Relaxed structures from a DFT study of the coincidence interface of tetragonal MoSi2(110) with O-terminated α-quartz SiO2(0001)

They can include metastable forms and reference structures, such as a clean host or a free molecule. Learned potentials proposed many of the starting structures, and made any amorphous part.

A slab (Mo39O84Si113), relaxed in r2SCAN with the first 21 atoms held:
236
Lattice="13.5521 0 0 6.7438 11.755 0 0 0 30.8272" pbc="T T F"
Si 2.061 1.657 23.661
Si 6.896 3.337 23.661
Si 11.732 5.016 23.661
Si 16.567 6.695 23.661
Si 7.851 8.374 23.661
Si 12.686 10.054 23.661
Si 17.521 11.733 23.661
O 2.021 0.115 24.3
O 6.856 1.794 24.3
O 11.692 3.473 24.3
O 2.975 5.153 24.3
O 7.811 6.832 24.3
O 12.646 8.511 24.3
O 17.481 10.191 24.3
O 10.458 1.1 24.827
O 1.741 2.78 24.827
O 6.577 4.459 24.827
O 11.412 6.138 24.827
O 16.248 7.817 24.827
O 7.531 9.497 24.827
O 12.366 11.176 24.827
Si 5.055 2.491 5.626
Si 2.722 3.759 5.648
Si 7.254 3.767 5.627
Si 16.334 6.405 5.632
Si 4.979 7.68 5.627
Si 14.062 10.326 5.637
Si 18.588 10.329 5.648
Si 16.259 11.595 5.638
Mo 2.76 1.166 5.727
Mo 7.288 1.168 5.716
Mo 11.803 1.175 5.731
Si 9.578 2.499 5.669
Si 14.081 2.487 5.663
Si 11.769 3.765 5.679
Mo 5.019 5.087 5.714
Mo 9.542 5.091 5.738
Mo 14.041 5.077 5.734
Si 7.31 6.412 5.664
Si 11.813 6.403 5.67
Si 9.502 7.682 5.681
Si 14.005 7.672 5.652
Mo 7.271 9.001 5.727
Mo 11.781 8.994 5.741
Mo 16.294 8.999 5.716
Si 9.549 10.323 5.661
Si 7.226 11.598 5.663
Si 11.739 11.589 5.652
Si 1.655 0.519 7.889
Si 6.175 0.518 7.869
Si 10.693 0.526 7.883
Si 3.878 1.807 7.873
Si 8.405 1.816 7.865
Si 12.909 1.81 7.899
Mo 6.157 3.126 7.899
Mo 10.671 3.134 7.944
Mo 15.179 3.125 7.925
Si 3.904 4.438 7.861
Si 8.427 4.447 7.884
Si 12.939 4.436 7.908
Si 6.135 5.733 7.871
Si 10.645 5.728 7.915
Si 15.159 5.724 7.885
Mo 8.407 7.046 7.939
Mo 12.917 7.025 7.931
Mo 17.43 7.046 7.901
Si 6.154 8.36 7.879
Si 10.667 8.359 7.907
Si 15.179 8.36 7.869
Si 8.375 9.645 7.897
Si 12.89 9.643 7.909
Si 17.41 9.648 7.863
Mo 10.638 10.964 7.916
Mo 15.164 10.962 7.907
Mo 19.68 10.964 7.916
Mo 7.308 1.176 10.126
Si 5.036 2.49 10.131
Si 7.282 3.788 10.15
Mo 5.022 5.091 10.101
Si 16.324 6.386 10.146
Si 14.019 7.699 10.145
Mo 11.795 9.021 10.127
Mo 16.291 8.996 10.136
Si 11.756 11.591 10.149
Si 16.29 11.614 10.133
Mo 2.768 1.153 10.167
Mo 11.797 1.164 10.182
Si 9.543 2.472 10.192
Si 14.062 2.458 10.179
Si 2.779 3.76 10.161
Si 11.797 3.785 10.246
Mo 9.539 5.101 10.223
Mo 14.054 5.076 10.207
Si 7.271 6.403 10.187
Si 11.78 6.43 10.179
Si 4.989 7.69 10.151
Si 9.533 7.715 10.246
Mo 7.253 9.006 10.174
Si 9.528 10.287 10.22
Si 14.024 10.306 10.193
Si 18.54 10.305 10.175
Si 7.261 11.606 10.163
Si 6.037 0.697 12.215
Mo 6.167 3.158 12.27
Si 15.378 5.537 12.344
Mo 17.415 7.016 12.32
Si 10.652 0.499 12.422
Si 3.892 1.845 12.396
Mo 10.71 3.121 12.437
Mo 15.272 3.054 12.399
Si 4.013 4.432 12.403
Si 6.097 5.729 12.391
Si 6.082 8.352 12.378
Si 15.279 8.401 12.359
Si 8.336 9.66 12.441
Si 17.393 9.654 12.444
Mo 19.636 10.929 12.358
Mo 10.649 11.016 12.437
Mo 15.096 10.961 12.35
Si 1.641 0.501 12.461
Si 12.945 1.71 12.451
Si 8.352 1.798 12.497
Si 8.404 4.358 12.452
Mo 12.957 6.989 12.463
Mo 8.285 7.079 12.457
Si 13.07 4.208 12.58
Si 10.387 5.797 12.561
Si 12.68 9.502 12.603
Si 10.347 8.482 13.444
Mo 12.058 5.579 14.23
Mo 14.615 6.855 14.201
Mo 13.422 11.367 14.218
Si 14.741 9.358 14.479
Si 15.649 3.659 14.725
Si 7.787 6.394 14.741
Si 5.964 10.362 14.684
Si 10.563 11.689 14.725
Si 11.139 2.688 14.767
O 10.467 8.443 15.112
O 4.626 1.206 15.398
O 5.296 9.034 15.373
O 12.369 1.97 15.555
O 14.856 4.87 15.553
O 8.601 5.259 15.559
O 6.464 6.695 15.639
O 3.408 3.474 15.668
O 13.119 6.628 15.714
O 15.71 9.676 15.776
O 6.591 11.31 15.834
O 7.496 0.158 15.867
O 9.992 2.976 15.861
O 9.79 10.863 15.892
Si 10.295 9.387 16.445
Si 4.359 2.429 16.497
Si 5.587 7.819 16.459
Si 13.121 0.963 16.618
Si 9.315 4.245 16.621
Si 14.079 5.771 16.736
Si 15.176 10.909 16.746
O 5.687 3.178 17.003
O 14.5 1.677 17.061
O 4.271 7.111 17.079
O 11.724 9.728 17.119
O 10.549 5.097 17.233
O 15.217 6.747 17.286
O 16.459 11.722 17.251
O 9.2 8.678 17.388
O 6.542 8.503 17.53
O 8.245 3.601 17.597
O 3.516 1.777 17.68
O 13.165 4.942 17.728
O 12.198 0.592 17.858
O 14.264 10.225 17.873
Si 6.777 3.349 18.249
Si 16.61 6.819 18.174
Si 2.024 1.724 18.325
Si 11.671 4.984 18.432
Si 7.916 8.418 18.391
Si 12.741 10.005 18.392
Si 10.781 0.083 18.474
O 3.143 5.389 18.924
O 6.779 1.958 19.035
O 7.962 6.929 19.001
O 1.907 0.359 19.13
O 1.811 3.097 19.124
O 11.502 3.563 19.117
O 6.512 4.672 19.133
O 17.661 10.39 19.13
O 16.486 8.055 19.164
O 12.725 8.642 19.212
O 12.323 11.339 19.189
O 11.53 6.289 19.329
O 7.816 9.617 19.424
O 10.313 1.224 19.482
Si 16.004 4.329 20.005
Si 7.203 5.875 20.025
Si 6.195 0.829 20.073
Si 16.958 9.294 20.117
Si 11.001 2.484 20.239
Si 12.018 7.579 20.211
Si 8.193 10.98 20.213
O 14.753 5.025 20.741
O 5.982 6.608 20.765
O 10.71 8.277 20.828
O 15.66 9.92 20.818
O 4.967 1.496 20.856
O 3.618 3.767 20.948
O 6.879 11.53 20.933
O 7.428 0.325 20.965
O 12.311 2.033 21.033
O 8.369 5.326 20.974
O 9.813 3.147 21.052
O 18.1 8.792 21.102
O 9.439 10.624 21.146
O 13.172 7.116 21.203
Si 13.175 0.973 21.92
Si 4.456 2.685 21.86
Si 14.133 6.014 21.91
Si 5.425 7.676 21.886
Si 10.241 9.428 21.908
Si 15.081 11.051 21.861
Si 9.276 4.383 21.95
O 5.771 3.413 22.445
O 9.626 0.056 22.467
O 14.473 1.739 22.469
O 10.571 5.177 22.482
O 15.405 6.787 22.505
O 6.712 8.427 22.479
O 11.572 10.122 22.462
O 3.475 2.018 22.931
O 13.187 5.204 22.921
O 4.454 6.932 22.918
O 14.123 10.348 22.935
O 12.216 0.291 22.994
O 9.277 8.702 22.952
O 8.34 3.719 23.052

A slab (Mo37O84Si109), relaxed in r2SCAN with the first 21 atoms held:
230
Lattice="13.5521 0 0 6.7438 11.755 0 0 0 30.8272" pbc="T T F"
Si 2.061 1.657 23.661
Si 6.896 3.337 23.661
Si 11.732 5.016 23.661
Si 16.567 6.695 23.661
Si 7.851 8.374 23.661
Si 12.686 10.054 23.661
Si 17.521 11.733 23.661
O 2.021 0.115 24.3
O 6.856 1.794 24.3
O 11.692 3.473 24.3
O 2.975 5.153 24.3
O 7.811 6.832 24.3
O 12.646 8.511 24.3
O 17.481 10.191 24.3
O 10.458 1.1 24.827
O 1.741 2.78 24.827
O 6.577 4.459 24.827
O 11.412 6.138 24.827
O 16.248 7.817 24.827
O 7.531 9.497 24.827
O 12.366 11.176 24.827
Si 13.189 2.12 6.115
Si 15.377 3.393 6.116
Si 6.412 6.051 6.133
Si 10.92 6.058 6.146
Si 15.443 6.055 6.099
Si 8.612 7.318 6.14
Si 13.115 7.318 6.135
Si 17.628 7.322 6.101
Si 17.688 9.974 6.127
Si 19.874 11.249 6.125
Mo 1.884 0.797 6.204
Mo 10.883 0.814 6.231
Si 4.172 2.117 6.151
Si 8.661 2.128 6.194
Si 6.367 3.39 6.176
Si 10.858 3.397 6.176
Mo 4.137 4.707 6.186
Mo 8.634 4.717 6.233
Mo 13.138 4.716 6.199
Mo 6.384 8.651 6.201
Mo 10.902 8.657 6.244
Mo 15.385 8.673 6.206
Si 8.672 9.967 6.164
Si 13.163 9.978 6.2
Si 10.863 11.241 6.185
Si 15.362 11.254 6.195
Mo 6.396 0.802 6.266
Si 3.009 4.076 8.324
Si 14.272 5.369 8.335
Mo 16.532 6.694 8.349
Si 5.255 8.002 8.335
Si 0.763 0.161 8.352
Si 5.282 0.164 8.434
Si 9.791 0.17 8.43
Si 2.992 1.446 8.369
Si 7.505 1.449 8.438
Si 12.017 1.456 8.374
Mo 5.267 2.739 8.432
Mo 9.767 2.77 8.446
Mo 14.289 2.754 8.382
Si 7.53 4.083 8.421
Si 12.04 4.068 8.379
Si 5.228 5.363 8.35
Si 9.747 5.368 8.382
Mo 7.513 6.689 8.395
Mo 12.021 6.683 8.404
Si 9.783 8.002 8.381
Si 14.294 8.007 8.362
Si 7.488 9.297 8.377
Si 12.001 9.289 8.445
Si 16.51 9.297 8.359
Mo 9.756 10.606 8.44
Mo 18.783 10.609 8.38
Mo 14.26 10.622 8.468
Mo 4.11 4.735 10.528
Mo 1.882 0.784 10.623
Mo 10.911 0.824 10.647
Si 15.415 3.409 10.565
Mo 13.167 4.719 10.597
Si 6.337 6.033 10.596
Si 10.929 5.996 10.644
Si 13.191 7.333 10.627
Si 17.651 7.323 10.605
Si 8.609 7.376 10.649
Mo 15.419 8.645 10.622
Mo 6.353 8.664 10.615
Si 17.645 9.957 10.622
Si 19.92 11.28 10.603
Si 13.141 2.111 10.718
Si 4.081 2.156 10.708
Si 6.342 3.42 10.673
Si 10.891 3.416 10.749
Mo 8.628 4.723 10.671
Si 15.434 5.993 10.668
Mo 10.902 8.656 10.671
Si 8.653 9.933 10.739
Si 13.174 9.947 10.721
Si 10.861 11.233 10.732
Mo 6.404 0.797 10.838
Si 8.682 2.14 10.762
Si 15.392 11.259 10.758
Si 9.739 6.545 12.742
Si 0.756 0.125 12.808
Mo 14.336 2.75 12.795
Mo 5.056 2.878 12.844
Si 7.368 4.19 12.839
Si 5.155 5.389 12.794
Mo 16.522 6.606 12.838
Mo 7.367 6.734 12.788
Mo 12.125 6.653 12.799
Si 5.189 7.99 12.845
Mo 18.797 10.645 12.769
Si 9.921 0.282 12.91
Si 2.939 1.329 12.94
Si 12.083 4.147 12.888
Si 14.285 5.346 12.906
Si 14.367 7.948 12.9
Si 12.04 9.201 12.872
Si 16.574 9.174 12.864
Si 7.397 9.25 12.902
Si 5.208 0.074 13.001
Si 7.461 1.727 13.041
Mo 9.824 2.814 13.094
Mo 14.418 10.475 13.119
Mo 9.697 10.572 13.108
Mo 12.231 1.576 13.574
Si 6.154 1.131 14.847
O 9.583 3.409 14.984
O 9.653 10.14 15.004
O 14.792 10.605 15.023
Si 16.325 5.464 15.055
Si 7.331 6.322 15.111
Si 11.806 7.201 15.083
Si 19.126 10.162 15.054
O 5.038 2.316 15.17
O 12.521 1.609 15.394
O 3.64 4.318 15.786
O 10.544 7.856 15.812
O 18.416 8.913 15.781
O 14.923 5.427 15.854
O 8.373 5.527 16.002
O 6.053 6.577 16.063
O 6.528 10.962 16.097
O 12.95 7.156 16.21
O 6.772 0.692 16.272
Si 9.211 4.177 16.37
Si 9.918 9.257 16.359
Si 4.341 3.044 16.502
Si 14.525 11.164 16.532
Si 12.987 0.703 16.689
Si 5.181 7.706 16.835
Si 13.929 6.098 16.948
O 10.517 4.755 17.111
O 8.533 8.783 17.057
O 3.277 2.05 17.197
O 17.336 7.018 17.229
O 14.258 1.417 17.325
O 8.227 3.307 17.319
O 10.979 10.012 17.319
O 13.67 10.061 17.322
O 15.861 11.65 17.294
O 5.552 3.505 17.417
O 11.685 0.503 17.572
O 13.061 4.929 17.601
O 14.824 6.925 17.973
O 6.058 8.34 17.999
Si 2.038 1.701 18.236
Si 6.919 3.374 18.311
Si 11.603 4.838 18.327
Si 12.335 10.014 18.267
Si 10.351 0.039 18.372
Si 7.629 8.517 18.406
Si 16.337 6.764 18.517
O 3.036 5.265 19.018
O 12.401 8.617 19.04
O 17.355 10.345 19.013
O 2.296 0.364 19.085
O 6.848 1.983 19.1
O 11.552 3.432 19.073
O 8.038 7.14 19.128
O 1.797 2.976 19.169
O 6.951 4.719 19.185
O 11.395 6.164 19.226
O 12.367 11.35 19.163
O 7.72 9.838 19.27
O 10.13 1.198 19.454
O 16.559 7.892 19.587
Si 6.221 0.824 20.071
Si 15.94 4.192 20.081
Si 7.316 6.021 20.1
Si 11.931 7.46 20.093
Si 8.32 11.07 20.128
Si 10.893 2.447 20.19
Si 16.953 9.322 20.225
O 5.966 6.664 20.721
O 14.706 4.876 20.837
O 7.039 11.744 20.82
O 4.981 1.458 20.862
O 9.717 3.269 20.894
O 10.712 8.108 20.916
O 15.655 9.905 20.947
O 7.426 0.31 20.99
O 3.597 3.69 20.995
O 13.209 7.03 20.966
O 12.139 1.975 21.082
O 18.231 9.011 21.133
O 9.465 10.486 21.073
O 8.398 5.566 21.181
Si 13.157 1.001 21.908
Si 4.466 2.628 21.876
Si 9.261 4.424 21.947
Si 14.116 6.009 21.87
Si 5.429 7.748 21.851
Si 10.267 9.337 21.904
Si 15.075 11.08 21.919
O 11.594 10.073 22.436
O 9.617 0.114 22.488
O 14.41 1.803 22.529
O 5.761 3.389 22.459
O 10.594 5.131 22.485
O 15.382 6.775 22.498
O 6.751 8.42 22.461
O 3.485 1.947 22.941
O 13.162 5.29 22.934
O 4.412 7.01 22.852
O 12.233 0.205 22.951
O 8.338 3.687 23.02
O 9.299 8.704 23.004
O 14.136 10.388 23.01

A slab (Mo37O84Si109), relaxed in r2SCAN with the first 21 atoms held:
230
Lattice="13.5521 0 0 6.7438 11.755 0 0 0 30.8272" pbc="T T F"
Si 2.061 1.657 23.661
Si 6.896 3.337 23.661
Si 11.732 5.016 23.661
Si 16.567 6.695 23.661
Si 7.851 8.374 23.661
Si 12.686 10.054 23.661
Si 17.521 11.733 23.661
O 2.021 0.115 24.3
O 6.856 1.794 24.3
O 11.692 3.473 24.3
O 2.975 5.153 24.3
O 7.811 6.832 24.3
O 12.646 8.511 24.3
O 17.481 10.191 24.3
O 10.458 1.1 24.827
O 1.741 2.78 24.827
O 6.577 4.459 24.827
O 11.412 6.138 24.827
O 16.248 7.817 24.827
O 7.531 9.497 24.827
O 12.366 11.176 24.827
Si 4.161 2.144 6.12
Si 13.177 2.15 6.098
Si 6.347 3.415 6.128
Si 10.856 3.42 6.142
Si 15.369 3.424 6.098
Si 6.396 6.077 6.095
Si 10.919 6.09 6.103
Si 15.431 6.082 6.091
Si 13.115 7.347 6.122
Si 17.617 7.345 6.086
Si 8.608 7.35 6.104
Si 8.666 10 6.117
Si 17.673 9.995 6.115
Si 19.865 11.277 6.105
Mo 1.871 0.833 6.177
Mo 6.388 0.827 6.238
Mo 10.876 0.833 6.201
Si 8.652 2.149 6.16
Mo 4.12 4.736 6.165
Mo 8.629 4.741 6.176
Mo 13.136 4.745 6.176
Mo 6.368 8.681 6.158
Mo 10.896 8.687 6.206
Mo 15.382 8.694 6.196
Si 13.167 10.008 6.172
Si 10.855 11.275 6.155
Si 15.353 11.274 6.192
Si 0.752 0.19 8.324
Si 2.984 1.48 8.341
Si 2.999 4.105 8.311
Si 7.514 4.105 8.349
Si 5.221 5.39 8.329
Si 9.739 5.393 8.328
Si 14.261 5.399 8.327
Mo 7.498 6.715 8.337
Mo 16.525 6.715 8.339
Si 5.246 8.027 8.308
Si 7.477 9.319 8.329
Si 5.275 0.185 8.417
Si 9.782 0.192 8.412
Si 7.494 1.472 8.404
Si 12.005 1.481 8.352
Mo 5.255 2.772 8.397
Mo 9.756 2.794 8.403
Mo 14.278 2.783 8.364
Si 12.03 4.102 8.35
Mo 12.016 6.712 8.371
Si 9.778 8.038 8.36
Si 14.281 8.032 8.368
Si 12.006 9.323 8.388
Si 16.498 9.319 8.352
Mo 9.746 10.642 8.397
Mo 18.776 10.631 8.358
Mo 14.249 10.643 8.457
Mo 4.116 4.76 10.523
Mo 1.871 0.813 10.594
Mo 10.901 0.849 10.63
Si 6.342 3.444 10.645
Si 15.402 3.452 10.557
Mo 8.612 4.747 10.61
Mo 13.141 4.75 10.574
Si 6.348 6.061 10.575
Si 10.884 6.05 10.596
Si 17.642 7.347 10.591
Si 8.627 7.37 10.565
Mo 6.36 8.676 10.591
Mo 10.853 8.677 10.591
Mo 15.417 8.662 10.608
Si 17.644 9.979 10.615
Si 19.906 11.308 10.58
Si 13.134 2.137 10.702
Si 4.078 2.181 10.668
Si 8.668 2.152 10.708
Si 10.893 3.425 10.691
Si 15.414 6.033 10.664
Si 13.14 7.397 10.656
Si 8.628 9.981 10.656
Si 10.857 11.233 10.713
Si 15.384 11.279 10.736
Mo 6.384 0.843 10.786
Si 13.15 9.958 10.855
Si 0.768 0.165 12.793
Mo 14.318 2.796 12.774
Mo 5.066 2.873 12.817
Si 7.454 4.195 12.831
Si 5.173 5.405 12.784
Si 9.744 5.449 12.828
Mo 16.509 6.638 12.836
Mo 7.487 6.74 12.751
Mo 12.023 6.667 12.775
Si 9.809 7.931 12.762
Si 5.228 7.973 12.812
Si 7.408 9.267 12.826
Mo 18.824 10.651 12.761
Si 5.184 0.096 12.914
Si 9.9 0.239 12.909
Si 2.944 1.425 12.864
Si 12.057 4.169 12.863
Si 14.242 5.42 12.883
Si 14.258 8.02 12.889
Si 16.583 9.191 12.852
Si 7.465 1.701 12.998
Mo 9.776 2.891 13.012
Mo 9.632 10.604 13.14
Mo 14.467 10.575 13.097
Mo 12.198 1.584 13.574
Si 6.159 1.128 14.821
Si 16.318 5.455 15.043
O 9.68 10.219 15.027
Si 19.113 10.157 15.047
O 14.765 10.584 15.027
O 9.613 3.199 15.071
Si 7.37 6.296 15.085
Si 11.84 7.253 15.069
O 5.018 2.282 15.151
O 12.538 1.599 15.377
O 3.643 4.302 15.756
O 14.919 5.392 15.847
O 10.584 7.926 15.806
O 18.426 8.883 15.754
O 8.377 5.404 15.915
O 6.09 6.562 16.032
O 6.506 10.948 16.106
O 6.754 0.681 16.25
O 12.966 7.145 16.204
Si 9.228 4.071 16.366
Si 9.933 9.302 16.379
Si 4.338 3.03 16.484
Si 14.516 11.157 16.526
Si 12.981 0.698 16.688
Si 5.202 7.68 16.809
Si 13.934 6.077 16.941
O 8.548 8.794 17.049
O 10.501 4.736 17.111
O 3.273 2.047 17.191
O 17.364 6.983 17.213
O 14.256 1.405 17.323
O 13.666 10.068 17.342
O 15.848 11.652 17.291
O 8.233 3.279 17.372
O 5.557 3.495 17.388
O 10.974 10.053 17.351
O 11.668 0.525 17.558
O 13.053 4.922 17.597
O 14.844 6.903 17.955
O 6.071 8.327 17.97
Si 2.035 1.7 18.233
Si 6.905 3.373 18.319
Si 11.591 4.829 18.319
Si 12.338 10.02 18.289
Si 10.34 0.049 18.364
Si 7.636 8.517 18.396
Si 16.356 6.754 18.503
O 3.053 5.263 19.028
O 12.393 8.608 19.036
O 17.363 10.357 19.005
O 2.293 0.368 19.089
O 6.809 1.993 19.123
O 11.555 3.429 19.078
O 8.043 7.141 19.12
O 1.796 2.981 19.159
O 6.919 4.731 19.177
O 11.387 6.159 19.218
O 12.369 11.342 19.199
O 7.716 9.842 19.256
O 10.122 1.201 19.452
O 16.573 7.903 19.553
Si 6.215 0.823 20.096
Si 15.943 4.189 20.08
Si 7.312 6.023 20.092
Si 11.927 7.449 20.089
Si 8.319 11.066 20.126
Si 10.893 2.444 20.191
Si 16.955 9.327 20.21
O 5.969 6.676 20.718
O 14.71 4.873 20.836
O 7.038 11.734 20.824
O 4.972 1.438 20.896
O 9.72 3.265 20.901
O 10.712 8.099 20.917
O 15.653 9.906 20.932
O 7.434 0.322 21.002
O 3.594 3.677 20.995
O 13.208 7.021 20.959
O 12.138 1.965 21.08
O 18.225 9.014 21.128
O 9.463 10.475 21.065
O 8.395 5.559 21.168
Si 5.427 7.755 21.849
Si 13.158 0.996 21.908
Si 4.465 2.627 21.888
Si 9.26 4.425 21.945
Si 14.117 6.005 21.868
Si 10.268 9.331 21.903
Si 15.078 11.075 21.916
O 11.592 10.07 22.436
O 9.622 0.105 22.486
O 14.414 1.799 22.524
O 5.761 3.394 22.459
O 10.591 5.135 22.487
O 15.381 6.774 22.498
O 6.747 8.426 22.464
O 4.41 7.012 22.848
O 13.161 5.287 22.932
O 12.236 0.206 22.957
O 3.49 1.955 22.961
O 8.337 3.69 23.02
O 9.298 8.701 23.003
O 14.136 10.381 23.004

A slab (Mo37O84Si109), relaxed in r2SCAN with the first 21 atoms held:
230
Lattice="13.5521 0 0 6.7438 11.755 0 0 0 30.8272" pbc="T T F"
Si 2.061 1.657 23.661
Si 6.896 3.337 23.661
Si 11.732 5.016 23.661
Si 16.567 6.695 23.661
Si 7.851 8.374 23.661
Si 12.686 10.054 23.661
Si 17.521 11.733 23.661
O 2.021 0.115 24.3
O 6.856 1.794 24.3
O 11.692 3.473 24.3
O 2.975 5.153 24.3
O 7.811 6.832 24.3
O 12.646 8.511 24.3
O 17.481 10.191 24.3
O 10.458 1.1 24.827
O 1.741 2.78 24.827
O 6.577 4.459 24.827
O 11.412 6.138 24.827
O 16.248 7.817 24.827
O 7.531 9.497 24.827
O 12.366 11.176 24.827
Si 4.125 2.104 6.147
Si 13.152 2.109 6.114
Si 6.313 3.374 6.15
Si 10.825 3.379 6.146
Si 15.342 3.383 6.12
Si 6.366 6.035 6.105
Si 10.887 6.046 6.116
Si 15.399 6.037 6.114
Si 8.573 7.308 6.125
Si 13.08 7.305 6.13
Si 17.585 7.303 6.111
Si 8.631 9.959 6.136
Si 17.643 9.951 6.123
Si 19.842 11.234 6.13
Mo 1.839 0.79 6.202
Mo 6.352 0.786 6.24
Mo 10.848 0.788 6.203
Si 8.62 2.106 6.159
Mo 4.084 4.693 6.183
Mo 8.595 4.7 6.187
Mo 13.11 4.705 6.19
Mo 6.335 8.637 6.177
Mo 10.859 8.643 6.218
Mo 15.35 8.647 6.204
Si 13.13 9.962 6.188
Si 10.819 11.23 6.171
Si 15.32 11.229 6.192
Si 2.963 4.061 8.35
Si 5.184 5.348 8.329
Si 9.706 5.35 8.34
Si 14.225 5.356 8.344
Si 5.214 7.985 8.329
Si 7.446 9.276 8.349
Si 0.727 0.15 8.373
Si 5.236 0.142 8.429
Si 9.75 0.149 8.409
Si 2.951 1.435 8.361
Si 7.458 1.428 8.4
Si 11.976 1.436 8.354
Mo 5.218 2.734 8.422
Mo 9.723 2.749 8.401
Mo 14.244 2.747 8.378
Si 7.481 4.063 8.359
Si 11.995 4.059 8.358
Mo 7.46 6.668 8.357
Mo 11.983 6.667 8.378
Mo 16.493 6.669 8.364
Si 9.741 7.993 8.377
Si 14.248 7.989 8.378
Si 11.968 9.281 8.401
Si 16.464 9.275 8.361
Mo 9.716 10.592 8.41
Mo 18.741 10.587 8.367
Mo 14.217 10.598 8.458
Mo 1.832 0.771 10.587
Mo 10.859 0.803 10.625
Si 6.315 3.404 10.65
Si 15.359 3.365 10.612
Mo 4.061 4.724 10.593
Mo 8.582 4.702 10.613
Mo 13.105 4.697 10.588
Si 6.316 6.013 10.6
Si 10.851 6.006 10.603
Si 15.353 6.016 10.646
Si 8.601 7.325 10.6
Si 17.615 7.313 10.611
Mo 6.32 8.622 10.606
Mo 10.826 8.621 10.598
Mo 15.38 8.623 10.633
Si 17.616 9.939 10.616
Si 19.884 11.259 10.596
Si 4.076 2.094 10.72
Si 8.632 2.116 10.695
Si 13.088 2.079 10.696
Si 10.852 3.383 10.692
Si 13.095 7.354 10.675
Si 8.606 9.936 10.689
Si 15.357 11.235 10.721
Mo 6.366 0.791 10.77
Si 13.111 9.919 10.829
Si 10.786 11.218 10.776
Si 0.771 0.116 12.767
Mo 14.229 2.73 12.78
Si 2.923 4.028 12.781
Si 7.413 4.113 12.828
Si 5.157 5.337 12.848
Si 9.706 5.443 12.827
Mo 11.987 6.597 12.785
Mo 16.501 6.624 12.847
Mo 7.448 6.679 12.769
Si 5.204 7.928 12.839
Si 9.791 7.984 12.819
Si 7.391 9.206 12.848
Mo 18.801 10.613 12.766
Si 9.87 0.212 12.887
Mo 5.153 2.805 12.859
Si 12.039 4.071 12.858
Si 14.216 5.353 12.877
Si 14.239 7.965 12.916
Si 16.58 9.181 12.861
Si 12.015 11.576 12.884
Si 7.497 1.541 12.952
Mo 9.723 2.859 13.037
Mo 14.438 10.589 13.119
Mo 9.65 10.478 13.154
Mo 12.112 1.487 13.622
Si 6.031 1.072 14.752
O 14.816 10.55 15.036
O 4.893 2.236 15.117
O 9.586 3.191 15.069
Si 16.398 5.558 15.096
Si 7.348 6.27 15.105
Si 11.819 7.24 15.072
Si 19.135 10.149 15.054
O 9.674 10.276 15.076
O 12.525 1.601 15.408
O 3.703 4.393 15.836
O 14.942 5.412 15.801
O 10.589 7.958 15.806
O 18.431 8.896 15.778
O 8.351 5.383 15.949
O 6.085 6.57 16.064
O 6.533 10.947 16.104
O 6.718 0.68 16.158
O 12.955 7.125 16.197
Si 9.231 4.066 16.378
Si 9.919 9.319 16.397
Si 4.33 3.045 16.482
Si 14.494 11.174 16.499
Si 12.977 0.682 16.703
Si 5.198 7.692 16.831
Si 13.942 6.06 16.911
O 8.534 8.782 17.048
O 10.524 4.739 17.08
O 3.249 2.093 17.208
O 17.351 6.996 17.219
O 14.238 1.402 17.349
O 5.615 3.427 17.332
O 13.629 10.097 17.314
O 15.802 11.691 17.294
O 8.282 3.26 17.412
O 10.944 10.055 17.397
O 11.652 0.477 17.548
O 13.073 4.892 17.564
O 14.836 6.883 17.941
O 6.059 8.334 18.001
Si 2.022 1.709 18.249
Si 6.924 3.35 18.316
Si 11.612 4.821 18.295
Si 12.328 10.025 18.296
Si 10.31 0.04 18.357
Si 7.633 8.511 18.403
Si 16.342 6.744 18.507
O 3.049 5.251 19.022
O 12.417 8.61 19.033
O 17.307 10.337 18.986
O 2.3 0.372 19.092
O 6.821 1.981 19.133
O 11.55 3.424 19.058
O 8.036 7.126 19.114
O 1.772 2.976 19.187
O 6.897 4.719 19.161
O 11.42 6.155 19.192
O 12.37 11.339 19.215
O 7.733 9.835 19.261
O 10.129 1.192 19.451
O 16.543 7.884 19.569
Si 6.217 0.819 20.108
Si 15.938 4.189 20.089
Si 7.304 6.006 20.083
Si 11.937 7.448 20.076
Si 8.329 11.065 20.127
Si 10.901 2.439 20.181
Si 16.938 9.314 20.209
O 5.969 6.665 20.719
O 14.711 4.884 20.841
O 7.046 11.726 20.826
O 4.974 1.442 20.901
O 9.733 3.256 20.903
O 10.713 8.096 20.897
O 7.434 0.317 21.015
O 3.593 3.679 20.999
O 13.207 7.026 20.964
O 15.649 9.894 20.952
O 12.153 1.964 21.063
O 18.227 9.006 21.105
O 9.476 10.477 21.065
O 8.394 5.536 21.15
Si 5.426 7.752 21.843
Si 13.162 0.994 21.904
Si 4.466 2.63 21.892
Si 9.264 4.415 21.942
Si 14.115 6.012 21.873
Si 10.272 9.322 21.895
Si 15.079 11.071 21.927
O 11.599 10.057 22.431
O 9.623 0.106 22.487
O 14.417 1.799 22.521
O 5.761 3.399 22.46
O 10.589 5.134 22.487
O 15.377 6.781 22.503
O 6.743 8.425 22.464
O 4.406 7.016 22.843
O 13.161 5.289 22.934
O 12.234 0.21 22.952
O 3.491 1.957 22.964
O 8.338 3.685 23.017
O 9.297 8.693 22.992
O 14.141 10.381 23.019
